Relaxed structures from a DFT study of a Ga vacancy near the interface of Al2O3 on GaN(0001)

They can include metastable forms and reference structures, such as a clean host or a free molecule. Learned potentials proposed many of the starting structures, and made any amorphous part.

A periodic cell (Al52Ga74H4N75O79, charge +3), relaxed in r2SCAN:
284
Lattice="11.4785 0 0 -0.4415 11.47 0 -0.3313 -0.3754 23.6772" pbc="T T T"
N 0.771 10.115 0.029
N 8.744 2.457 0.126
N 5.585 3.267 0.088
N 2.554 4.049 0.119
N 10.947 4.808 0.113
N 7.828 5.502 0.122
N 6.524 0.175 0.244
N 0.349 1.712 0.197
N 4.668 6.337 0.226
N 6.925 8.51 0.225
N 3.871 9.392 0.206
N 1.667 7.107 0.278
N 10.017 7.844 0.298
N 9.135 10.882 0.294
Ga 5.145 1.49 0.665
Ga 2.171 2.229 0.697
Ga 10.484 3.028 0.75
Ga 7.369 3.721 0.684
Ga 4.339 4.536 0.726
Ga 2.509 10.668 0.72
Ga 8.292 0.73 0.844
Ga 1.216 5.279 0.766
Ga 9.57 6.017 0.784
Ga 6.479 6.703 0.762
Ga 0.304 8.396 0.809
Ga 5.643 9.831 0.813
Ga 10.948 11.36 0.778
Ga 3.422 7.651 0.926
Ga 8.659 9.078 0.886
N 5.186 1.442 2.671
N 2.177 2.287 2.683
N 10.541 2.996 2.714
N 7.456 3.681 2.694
N 1.293 5.34 2.727
N 9.617 6.023 2.748
N 2.51 10.66 2.695
N 10.938 11.404 2.731
N 8.274 0.664 2.778
N 0.327 8.365 2.754
N 8.655 9.039 2.819
N 5.582 9.8 2.76
N 4.563 4.789 2.897
N 6.24 6.525 2.897
Ga 1.729 7.152 3.317
Ga 3.766 9.295 3.284
Ga 6.498 0.151 3.372
Ga 3.436 0.951 3.35
Ga 0.383 1.722 3.355
Ga 8.794 2.432 3.38
Ga 5.77 3.121 3.371
Ga 2.546 4.054 3.407
Ga 10.983 4.769 3.381
Ga 7.945 5.38 3.397
Ga 10.051 7.806 3.392
Ga 0.771 10.145 3.389
Ga 9.169 10.866 3.393
N 5.212 5.839 3.54
Ga 6.89 8.584 3.45
N 5.011 6.04 4.832
N 6.531 0.149 5.31
N 3.44 0.936 5.299
N 0.37 1.689 5.306
N 8.776 2.443 5.325
N 5.695 3.17 5.293
N 2.556 3.983 5.32
N 10.98 4.744 5.327
N 7.907 5.472 5.309
N 1.685 7.042 5.278
N 10.068 7.795 5.333
N 6.969 8.573 5.35
N 3.87 9.338 5.255
N 0.788 10.106 5.33
N 9.197 10.864 5.334
Ga 4.334 4.391 5.887
Ga 6.644 6.782 5.915
Ga -0.084 -0.082 5.999
Ga 8.306 0.658 5.974
Ga 5.203 1.397 5.971
Ga 2.109 2.183 5.99
Ga 10.538 2.954 5.991
Ga 7.456 3.695 5.983
Ga 1.242 5.263 5.998
Ga 9.666 6.013 5.987
Ga 3.259 7.738 6.018
Ga 0.324 8.34 5.984
Ga 8.769 9.092 5.988
Ga 5.633 9.856 5.967
Ga 2.53 10.652 5.969
N 4.338 4.523 7.798
N 6.539 6.793 7.826
N -0.062 -0.1 7.943
N 8.306 0.656 7.911
N 5.188 1.441 7.894
N 2.113 2.198 7.93
N 10.537 2.946 7.936
N 7.436 3.725 7.902
N 1.232 5.261 7.943
N 9.623 6.013 7.914
N 3.441 7.565 7.876
N 0.363 8.305 7.922
N 8.774 9.079 7.918
N 5.635 9.871 7.891
N 2.546 10.618 7.904
Ga 5.654 3.226 8.502
Ga 2.586 3.978 8.538
Ga 4.789 6.288 8.48
Ga 6.986 8.608 8.511
Ga 6.53 0.196 8.569
Ga 3.433 0.926 8.596
Ga 0.363 1.662 8.647
Ga 8.761 2.434 8.559
Ga 10.916 4.736 8.597
Ga 7.858 5.514 8.561
Ga 1.669 7.044 8.601
Ga 10.077 7.781 8.6
Ga 3.88 9.379 8.564
Ga 0.799 10.08 8.625
Ga 9.208 10.872 8.594
N 5.64 3.255 10.411
N 4.791 6.319 10.383
N 6.996 8.655 10.429
N 6.5 0.242 10.499
N 3.408 0.92 10.534
N 8.752 2.445 10.481
N 2.617 3.977 10.485
N 7.822 5.533 10.505
N 10.082 7.75 10.536
N 3.861 9.37 10.478
N 9.228 10.881 10.527
N 0.358 1.633 10.626
N 10.888 4.74 10.553
N 1.709 7.028 10.553
N 0.811 10.016 10.575
Ga 1.237 5.211 11.014
Ga 7.403 3.715 11.051
Ga 4.39 4.555 11.07
Ga 6.52 6.863 11.078
Ga 3.501 7.582 11.092
Ga 8.782 9.105 11.1
Ga 5.646 9.916 11.068
Ga 8.291 0.663 11.192
Ga 5.159 1.517 11.167
Ga 2.136 2.212 11.212
Ga 10.486 2.923 11.158
Ga 2.543 10.61 11.224
Ga 9.545 6.019 11.282
Ga 0.347 8.238 11.269
Ga -0.501 11.27 11.314
H 8.317 0.601 12.722
O 1.111 5.043 12.836
O 6.594 7.394 12.828
O 4.801 1.944 12.927
O 7.326 3.369 12.866
O 4.795 4.788 12.895
O 3.895 7.501 12.881
O 9.084 8.967 12.921
O 5.34 9.997 12.872
O 1.836 2.47 13.039
O 10.398 3.013 13.08
O 9.039 6.133 13.123
O -0.239 10.722 13.102
O 2.562 10.838 13.093
O 0.234 7.861 13.157
Al 5.611 3.312 13.736
Al 8.149 7.679 13.671
Al 0.507 3.608 13.796
Al 5.303 8.387 13.811
Al 8.73 2.906 13.892
Al 4.041 6.06 13.917
Al 0.85 6.394 13.945
Al 4.174 10.901 13.936
Al 10.575 9.215 14.082
Al 1.138 11.143 14.33
Al 2.834 2.41 14.527
O 8.657 1.335 14.756
O -0.282 5.241 14.826
O 2.442 6.204 14.756
Al 9.349 5.738 14.902
O 6.968 8.628 14.852
O 5.537 0.481 15.006
O 4.111 3.619 14.969
O 4.256 9.428 14.969
O 5.089 6.86 15.062
O 9.648 7.624 15.098
O 0.425 0.783 15.215
O 3.046 0.753 15.214
O 6.652 2.988 15.217
O 8.982 4.024 15.187
O 0.706 9.615 15.236
O 9.442 10.256 15.227
Al 10.147 0.515 15.392
O 1.355 3.156 15.359
Al 7.025 1.183 15.59
O 7.546 5.959 15.648
Al 7.955 9.653 15.944
Al 6.505 7.328 16.128
Al 7.461 4.238 16.271
Al 4.501 0.854 16.489
Al 2.435 6.522 16.497
Al 0.619 2.013 16.648
Al -0.138 5.107 16.633
O 7.248 11.103 16.568
Al 4.32 3.985 16.696
Al 4.078 9.183 16.659
O 10.319 1.501 16.848
O 0.744 6.576 16.849
O 2.607 8.236 16.864
Al 0.964 9.063 16.89
O 9.745 5.834 16.992
Al 9.609 7.617 17.009
O 7.966 8.284 17.089
O 6.139 1.458 17.206
O 3.801 2.388 17.255
O 5.899 4.558 17.325
O 3.201 5.223 17.42
O 5.329 8.073 17.355
O 10.749 8.903 17.448
O 0.04 3.617 17.537
O 3.973 10.774 17.469
O 8.475 3.842 17.786
Al 9.503 2.462 18.047
Al 7.118 0.368 18.081
O 1.516 1.438 18.154
O 1.541 9.863 18.478
Al 9.044 5.374 18.714
O 8.462 1.186 18.779
Al 3.224 2.316 18.915
O 9.673 7.219 19.042
Al 5.864 4.659 19.125
Al 5.056 7.694 19.061
Al 10.246 9.318 19.117
Al 1.509 -0.017 19.209
O 5.888 10.806 19.275
O -0.654 11.04 19.3
Al 0.292 3.474 19.395
O 2.124 3.692 19.402
Al 2.904 5.341 19.365
O 4.628 6.026 19.434
O 8.663 10.128 19.423
Al 4.074 10.668 19.361
O 10.529 2.216 19.512
O 10.664 4.95 19.547
O 1.639 6.654 19.455
O 3.734 8.825 19.461
O 3.386 0.629 19.626
Al 9.839 0.511 19.695
O 4.795 3.304 19.656
O 7.484 5.206 19.72
Al 1.923 8.459 19.651
Al -0.219 6.685 19.843
Al 7.082 9.694 19.898
O 6.472 8.095 19.969
O 0.09 8.529 20.094
O 1.563 -0.264 21.142
O 3.001 5.179 21.327
O 9.294 0.64 21.434
O 6.692 2.114 21.409
O 0.523 3.6 21.354
O 3.963 10.64 21.352
Al 5.202 2.98 21.478
O 2.012 8.65 21.486
O 3.42 2.32 21.596
O 8.918 3.877 21.618
O 5.752 4.796 21.633
Al 7.554 5.13 21.624
O 10.787 6.349 21.594
Al 3.157 0.482 21.654
Al 0.449 9.602 21.746
O 7.204 9.743 21.686
O 7.99 6.904 21.765
O 4.807 7.663 21.791
O 10.003 9.268 21.765
Al 8.326 2.142 21.907
Al 2.228 3.663 21.855
Al 10.587 4.54 21.868
Al 6.603 8.054 21.897
Al 4.423 5.937 21.996
Al 3.634 9.02 22.004
Al 9.604 7.536 22.14
Al 8.739 10.478 22.14
H 6.221 -0.236 22.898
H 0.013 1.318 22.851
H 1.406 6.791 22.936
N 3.082 0.542 23.654

A periodic cell (Al52Ga74H4N75O79, charge +4, net moment 1 μB), relaxed in r2SCAN:
284
Lattice="11.4785 0 0 -0.4415 11.47 0 -0.3313 -0.3754 23.6772" pbc="T T T"
N 2.525 3.984 0.025
N 0.806 10.063 0.042
N 8.753 2.442 0.101
N 10.97 4.778 0.102
N 6.551 0.154 0.219
N 0.337 1.67 0.17
N 7.896 5.459 0.182
N 4.774 6.227 0.169
N 6.977 8.527 0.2
N 3.917 9.319 0.23
N 1.764 7.059 0.348
N 10.069 7.816 0.312
N 9.16 10.87 0.271
Ga 6.578 6.704 0.468
Ga 5.156 1.457 0.634
Ga 7.358 3.683 0.645
Ga 2.158 2.178 0.652
Ga 10.491 3 0.735
Ga 4.309 4.413 0.654
Ga 2.546 10.608 0.72
Ga 8.316 0.715 0.816
Ga 1.247 5.222 0.757
Ga 9.631 5.994 0.794
Ga 0.374 8.346 0.835
Ga 5.674 9.83 0.797
Ga 10.977 11.321 0.763
Ga 3.577 7.532 0.882
Ga 8.72 9.075 0.863
N 5.176 1.434 2.649
N 2.097 2.187 2.646
N 4.243 4.242 2.594
N 10.507 2.972 2.706
N 7.396 3.687 2.671
N 1.245 5.269 2.729
N 5.639 9.887 2.749
N 2.536 10.611 2.702
N 10.967 11.364 2.72
N 8.296 0.672 2.758
N 9.644 6.022 2.759
N 0.393 8.315 2.784
N 8.746 9.079 2.798
N 3.605 7.468 2.957
Ga 3.416 0.947 3.331
Ga 0.35 1.686 3.347
Ga 5.654 3.19 3.33
Ga 2.504 3.953 3.347
Ga 6.511 0.25 3.366
Ga 8.765 2.429 3.374
Ga 10.989 4.721 3.394
Ga 8.077 5.253 3.423
Ga 10.089 7.804 3.417
Ga 3.879 9.482 3.43
Ga 0.793 10.11 3.414
Ga 9.223 10.915 3.399
Ga 1.646 7.006 3.46
Ga 7.036 8.928 3.521
N 4.716 6.92 3.599
N 4.694 6.726 4.857
N 6.514 0.193 5.306
N 3.404 0.965 5.29
N 0.318 1.699 5.302
N 8.723 2.48 5.319
N 5.636 3.232 5.276
N 2.496 3.999 5.298
N 10.922 4.753 5.337
N 7.819 5.522 5.268
N 10.035 7.82 5.347
N 3.84 9.429 5.337
N 0.761 10.118 5.349
N 9.171 10.893 5.336
N 1.597 7.048 5.371
N 6.962 8.638 5.357
Ga 6.562 6.837 5.883
Ga 11.371 -0.07 6.017
Ga 8.284 0.69 5.99
Ga 5.169 1.414 5.968
Ga 2.05 2.18 5.993
Ga 10.491 2.966 6.002
Ga 7.392 3.722 5.984
Ga 4.217 4.228 6.001
Ga 1.185 5.268 6.038
Ga 9.621 6.043 5.996
Ga 3.29 7.687 5.971
Ga 0.299 8.353 6.03
Ga 8.771 9.124 6.027
Ga 5.601 9.916 6.019
Ga 2.492 10.683 6.009
N 4.293 4.525 7.844
N 6.498 6.818 7.798
N 8.276 0.677 7.92
N 5.157 1.462 7.891
N 2.077 2.21 7.931
N 10.502 2.96 7.94
N 7.398 3.748 7.897
N 9.579 6.03 7.914
N 3.407 7.584 7.867
N 8.746 9.1 7.939
N 5.612 9.898 7.922
N 2.508 10.643 7.931
N -0.096 -0.087 7.953
N 1.191 5.268 7.97
N 0.325 8.325 7.956
Ga 5.633 3.231 8.534
Ga 4.747 6.323 8.482
Ga 6.957 8.626 8.526
Ga 6.501 0.222 8.592
Ga 3.403 0.942 8.611
Ga 8.73 2.455 8.569
Ga 2.528 3.984 8.576
Ga 10.874 4.75 8.611
Ga 7.814 5.539 8.562
Ga 1.649 7.065 8.604
Ga 10.047 7.795 8.623
Ga 3.839 9.383 8.565
Ga 9.178 10.893 8.62
Ga 0.325 1.673 8.658
Ga 0.764 10.097 8.651
N 5.616 3.259 10.431
N 4.768 6.328 10.383
N 6.97 8.665 10.438
N 6.471 0.261 10.516
N 3.384 0.928 10.541
N 8.728 2.46 10.486
N 2.59 3.983 10.502
N 7.792 5.546 10.503
N 10.053 7.759 10.549
N 3.836 9.38 10.479
N 9.199 10.895 10.547
N 0.328 1.64 10.627
N 10.859 4.751 10.56
N 1.687 7.037 10.558
N 0.781 10.026 10.592
Ga 1.209 5.225 11.021
Ga 7.382 3.729 11.062
Ga 4.366 4.566 11.078
Ga 6.493 6.874 11.087
Ga 3.478 7.594 11.098
Ga 8.756 9.116 11.117
Ga 5.617 9.928 11.074
Ga 8.263 0.68 11.208
Ga 5.124 1.525 11.191
Ga 2.107 2.213 11.208
Ga 10.464 2.933 11.169
Ga 2.519 10.613 11.229
Ga 9.519 6.027 11.289
Ga 0.324 8.243 11.277
Ga -0.526 11.277 11.338
H 8.289 0.624 12.738
O 1.107 5.034 12.837
O 6.586 7.398 12.835
O 7.315 3.362 12.869
O 4.799 4.793 12.895
O 3.896 7.511 12.881
O 9.073 8.97 12.932
O 5.325 10.013 12.876
O 4.746 1.961 12.952
O 1.825 2.449 13.025
O 10.398 3.008 13.086
O 9.028 6.131 13.127
O -0.252 10.719 13.12
O 2.548 10.823 13.092
O 0.223 7.849 13.156
Al 5.608 3.316 13.746
Al 8.143 7.677 13.677
Al 0.522 3.593 13.798
Al 5.3 8.404 13.812
Al 8.727 2.9 13.897
Al 4.053 6.069 13.909
Al 0.858 6.389 13.943
Al 4.153 10.916 13.952
Al 10.572 9.205 14.094
Al 1.14 11.11 14.343
Al 2.876 2.377 14.475
O 2.456 6.186 14.745
O 8.674 1.33 14.762
O -0.266 5.24 14.834
Al 9.363 5.734 14.9
O 6.968 8.63 14.856
O 5.558 0.481 15.002
O 4.124 3.605 14.969
O 4.259 9.434 14.97
O 5.088 6.863 15.069
O 9.642 7.623 15.097
O 3.086 0.721 15.192
O 0.458 0.756 15.243
O 6.667 2.98 15.211
O 8.98 4.03 15.178
O 0.711 9.569 15.232
O 9.451 10.258 15.241
O 1.397 3.131 15.335
Al 10.175 0.517 15.395
Al 7.041 1.178 15.589
O 7.555 5.962 15.666
Al 7.958 9.658 15.941
Al 6.509 7.329 16.127
Al 7.463 4.235 16.26
Al 4.518 0.847 16.486
Al 2.479 6.521 16.477
Al 0.658 2.026 16.643
Al -0.092 5.147 16.632
O 7.244 11.099 16.569
Al 4.311 3.962 16.692
Al 4.103 9.183 16.658
O 10.345 1.549 16.825
O 0.768 6.655 16.797
O 2.658 8.219 16.866
Al 0.97 8.956 16.872
O 9.777 5.841 16.984
Al 9.6 7.623 16.999
O 7.966 8.294 17.096
O 6.149 1.465 17.206
O 3.803 2.369 17.262
O 5.892 4.54 17.314
O 3.198 5.21 17.426
O 5.346 8.065 17.36
O 10.75 8.888 17.444
O 0.146 3.661 17.524
O 4 10.767 17.474
O 8.488 3.837 17.765
Al 9.474 2.437 18.034
Al 7.109 0.36 18.076
O 1.533 1.43 18.168
O 1.552 9.81 18.466
Al 9.077 5.37 18.672
O 8.472 1.15 18.768
Al 3.24 2.28 18.926
Al 5.87 4.619 19.105
O 9.681 7.206 19.05
Al 5.071 7.67 19.052
Al 10.28 9.307 19.108
Al 1.538 -0.056 19.184
O 5.905 10.782 19.27
O -0.626 11.029 19.282
Al 0.304 3.458 19.368
O 2.15 3.661 19.441
Al 2.905 5.32 19.354
O 1.641 6.63 19.438
O 8.703 10.113 19.435
Al 4.094 10.636 19.359
O 10.526 2.214 19.473
O 10.673 4.939 19.531
O 4.643 6.003 19.461
O 3.755 8.795 19.476
O 3.398 0.578 19.619
Al 1.94 8.432 19.65
Al 9.869 0.499 19.674
O 4.816 3.27 19.66
O 7.5 5.212 19.652
Al -0.212 6.668 19.844
O 6.5 8.076 19.948
Al 7.114 9.678 19.861
O 0.108 8.508 20.104
O 1.582 -0.318 21.139
O 6.74 2.063 21.336
O 0.508 3.558 21.315
O 3.012 5.152 21.315
O 9.342 0.628 21.42
O 3.987 10.6 21.363
Al 5.242 2.91 21.485
Al 7.603 5.11 21.481
O 2.038 8.596 21.497
Al 3.168 0.435 21.643
O 3.432 2.263 21.565
O 8.932 3.866 21.593
O 5.828 4.76 21.594
O 10.812 6.321 21.599
Al 0.477 9.557 21.749
O 7.233 9.733 21.656
Al 2.227 3.61 21.772
O 8.011 6.871 21.769
O 4.852 7.625 21.793
Al 6.638 8.054 21.833
O 10.029 9.235 21.782
Al 8.355 2.116 21.876
Al 10.607 4.513 21.856
Al 4.471 5.882 21.9
Al 3.66 8.977 22.007
Al 9.638 7.508 22.148
Al 8.772 10.462 22.109
H -0.022 1.279 22.824
H 6.247 -0.249 22.873
H 1.497 6.756 23.005
N 3.095 0.486 23.649
N 5.284 2.826 23.637

A periodic cell (Al52Ga74H4N75O79, charge +4, net moment 1 μB), relaxed in r2SCAN:
284
Lattice="11.4785 0 0 -0.4415 11.47 0 -0.3313 -0.3754 23.6772" pbc="T T T"
N 2.478 3.99 0.021
N 0.774 10.079 0.041
N 8.704 2.458 0.109
N 10.899 4.788 0.096
N 7.79 5.516 0.141
N 4.708 6.231 0.124
N 3.888 9.371 0.149
N 6.519 0.164 0.221
N 0.301 1.679 0.169
N 1.621 7.047 0.231
N 6.93 8.518 0.208
Ga 3.44 7.567 0.335
N 10.015 7.826 0.311
N 9.129 10.881 0.279
Ga 5.138 1.473 0.638
Ga 2.123 2.185 0.646
Ga 4.261 4.426 0.645
Ga 10.443 3.006 0.729
Ga 7.324 3.73 0.666
Ga 1.175 5.201 0.732
Ga 2.514 10.631 0.689
Ga 8.285 0.73 0.825
Ga 9.534 6 0.797
Ga 6.457 6.737 0.792
Ga 0.297 8.371 0.812
Ga 5.658 9.831 0.783
Ga 10.939 11.335 0.771
Ga 8.665 9.085 0.868
N 2.077 2.191 2.642
N 4.226 4.244 2.588
N 5.177 1.427 2.655
N 10.487 2.961 2.698
N 7.386 3.733 2.689
N 1.196 5.242 2.701
N 5.663 9.875 2.738
N 2.526 10.614 2.68
N 10.954 11.36 2.725
N 8.298 0.696 2.762
N 9.564 6.023 2.767
N 0.348 8.337 2.758
N 8.71 9.091 2.801
N 6.314 6.774 2.948
Ga 3.412 0.984 3.327
Ga 0.329 1.686 3.348
Ga 5.661 3.195 3.322
Ga 2.495 3.954 3.344
Ga 6.544 0.24 3.365
Ga 8.728 2.48 3.373
Ga 10.874 4.709 3.384
Ga 7.833 5.453 3.425
Ga 10.005 7.803 3.406
Ga 0.784 10.123 3.414
Ga 9.189 10.9 3.399
Ga 1.329 6.925 3.486
Ga 6.983 8.679 3.464
Ga 3.953 9.696 3.462
N 5.085 6.781 3.59
N 5.015 6.62 4.86
N 6.543 0.18 5.306
N 3.436 0.941 5.285
N 0.352 1.692 5.302
N 8.756 2.467 5.323
N 5.678 3.22 5.275
N 2.542 3.982 5.291
N 10.976 4.743 5.327
N 7.913 5.492 5.342
N 1.69 7.027 5.316
N 10.094 7.806 5.342
N 3.89 9.389 5.311
N 0.801 10.108 5.342
N 9.209 10.891 5.338
N 7.022 8.634 5.363
Ga 3.429 7.612 5.882
Ga -0.078 -0.075 6.014
Ga 8.319 0.685 5.987
Ga 5.207 1.408 5.965
Ga 2.085 2.164 5.992
Ga 10.521 2.956 6.001
Ga 7.446 3.722 5.994
Ga 4.27 4.226 5.994
Ga 1.235 5.229 6.032
Ga 9.671 6.017 6.004
Ga 6.706 6.829 5.964
Ga 0.351 8.351 6.027
Ga 8.81 9.122 6.014
Ga 5.685 9.891 6.013
Ga 2.53 10.658 6.012
N 4.338 4.514 7.841
N 3.47 7.556 7.803
N 8.315 0.665 7.921
N 5.194 1.45 7.889
N 2.119 2.198 7.929
N 10.542 2.95 7.943
N 7.44 3.733 7.915
N 9.636 6.02 7.928
N 6.566 6.812 7.861
N 0.381 8.309 7.944
N 8.798 9.089 7.936
N 5.656 9.883 7.917
N 2.554 10.625 7.925
N -0.051 -0.098 7.951
N 1.24 5.256 7.958
Ga 5.676 3.22 8.536
Ga 4.802 6.308 8.482
Ga 7.011 8.622 8.542
Ga 3.887 9.358 8.544
Ga 6.538 0.21 8.589
Ga 3.445 0.929 8.611
Ga 8.767 2.442 8.575
Ga 2.576 3.971 8.575
Ga 10.92 4.74 8.616
Ga 7.872 5.52 8.584
Ga 1.71 7.051 8.581
Ga 10.094 7.784 8.622
Ga 0.808 10.085 8.648
Ga 9.22 10.883 8.616
Ga 0.365 1.664 8.659
N 5.65 3.253 10.434
N 4.803 6.32 10.384
N 6.505 0.252 10.514
N 3.419 0.92 10.542
N 8.762 2.449 10.495
N 2.624 3.976 10.504
N 7.833 5.534 10.523
N 1.727 7.029 10.541
N 7.011 8.662 10.452
N 3.871 9.365 10.464
N 9.238 10.888 10.543
N 0.365 1.634 10.631
N 10.898 4.742 10.565
N 10.092 7.753 10.552
N 0.818 10.018 10.589
Ga 1.246 5.22 11.023
Ga 7.415 3.718 11.072
Ga 4.401 4.559 11.08
Ga 6.53 6.866 11.09
Ga 3.514 7.584 11.097
Ga 8.796 9.111 11.119
Ga 5.651 9.921 11.071
Ga 8.299 0.667 11.21
Ga 5.162 1.518 11.191
Ga 2.143 2.206 11.219
Ga 10.497 2.925 11.172
Ga 2.556 10.603 11.227
Ga 9.557 6.022 11.299
Ga 0.363 8.235 11.273
Ga -0.49 11.272 11.334
H 8.322 0.598 12.739
O 1.121 5.043 12.842
O 6.601 7.391 12.841
O 4.782 1.954 12.948
O 7.333 3.358 12.881
O 4.817 4.79 12.9
O 3.91 7.502 12.884
O 9.093 8.969 12.937
O 5.34 10.004 12.871
O 1.845 2.462 13.035
O 10.413 3.013 13.092
O 9.047 6.132 13.134
O -0.23 10.721 13.119
O 2.567 10.826 13.093
O 0.244 7.853 13.155
Al 8.157 7.679 13.682
Al 5.62 3.314 13.75
Al 0.53 3.603 13.8
Al 5.313 8.396 13.813
Al 8.745 2.906 13.904
Al 4.064 6.061 13.918
Al 4.173 10.91 13.943
Al 0.868 6.395 13.951
Al 10.587 9.214 14.093
Al 1.151 11.119 14.351
Al 2.866 2.393 14.505
O 8.669 1.335 14.763
O -0.262 5.25 14.841
O 2.466 6.189 14.754
Al 9.365 5.736 14.907
O 6.972 8.63 14.859
O 5.554 0.482 15.007
O 4.124 3.62 14.977
O 4.268 9.432 14.968
O 5.092 6.863 15.081
O 9.641 7.624 15.106
O 3.075 0.733 15.202
O 0.453 0.764 15.244
O 6.657 2.989 15.232
O 8.982 4.033 15.192
O 0.716 9.574 15.239
O 9.456 10.263 15.239
O 1.388 3.144 15.345
Al 10.17 0.524 15.398
Al 7.037 1.185 15.594
O 7.557 5.966 15.68
Al 7.962 9.662 15.939
Al 6.511 7.334 16.14
Al 7.461 4.243 16.277
Al 4.511 0.851 16.487
Al 2.485 6.527 16.484
Al 0.643 2.038 16.646
Al -0.097 5.164 16.642
O 7.248 11.104 16.566
Al 4.323 3.971 16.707
Al 4.104 9.186 16.654
O 10.333 1.568 16.822
O 0.769 6.677 16.79
O 2.664 8.222 16.885
Al 0.961 8.942 16.874
O 9.776 5.847 17.01
Al 9.59 7.625 17.006
O 7.958 8.302 17.101
O 6.141 1.457 17.213
O 3.795 2.377 17.256
O 5.893 4.554 17.348
O 3.199 5.219 17.442
O 5.335 8.067 17.379
O 0.137 3.68 17.537
O 10.74 8.889 17.45
O 3.989 10.766 17.473
O 8.476 3.847 17.784
Al 9.463 2.444 18.041
Al 7.11 0.353 18.077
O 1.516 1.438 18.158
O 1.542 9.812 18.467
Al 9.047 5.378 18.707
O 8.465 1.155 18.769
Al 3.224 2.294 18.918
O 9.666 7.222 19.066
Al 5.063 7.678 19.074
Al 10.254 9.308 19.113
Al 1.52 -0.047 19.173
Al 5.873 4.616 19.151
Al 4.088 10.671 19.349
O 5.897 10.777 19.266
O -0.644 11.032 19.28
Al 0.283 3.469 19.378
O 2.128 3.667 19.449
Al 2.886 5.325 19.359
O 1.618 6.639 19.44
O 8.681 10.118 19.45
O 10.517 2.216 19.476
O 4.625 6.012 19.507
O 3.747 8.814 19.542
O 3.371 0.595 19.603
O 10.646 4.945 19.563
Al 1.913 8.442 19.648
Al 9.854 0.504 19.686
O 4.789 3.265 19.655
O 7.494 5.218 19.703
Al -0.234 6.678 19.856
Al 7.095 9.674 19.889
O 6.479 8.076 19.98
O 0.091 8.521 20.112
O 1.566 -0.306 21.135
O 6.697 2.016 21.342
O 0.48 3.57 21.322
O 2.984 5.168 21.316
O 3.992 10.67 21.34
O 9.321 0.638 21.429
Al 5.218 2.894 21.489
O 2.022 8.616 21.498
Al 3.142 0.463 21.639
O 3.402 2.277 21.566
O 8.893 3.858 21.605
O 5.804 4.716 21.562
Al 7.57 5.125 21.594
O 10.8 6.338 21.612
Al 0.448 9.577 21.743
O 7.208 9.738 21.679
Al 2.199 3.623 21.766
Al 10.562 4.517 21.842
Al 4.492 5.866 21.835
O 8.002 6.891 21.769
O 4.822 7.628 21.797
O 10.011 9.253 21.787
Al 8.311 2.115 21.886
Al 6.623 8.048 21.902
Al 3.675 9.029 21.876
Al 9.61 7.523 22.148
Al 8.745 10.473 22.121
H -0.059 1.285 22.824
H 6.225 -0.228 22.875
H 1.164 6.676 22.888
N 3.069 0.506 23.644
N 5.249 2.842 23.642
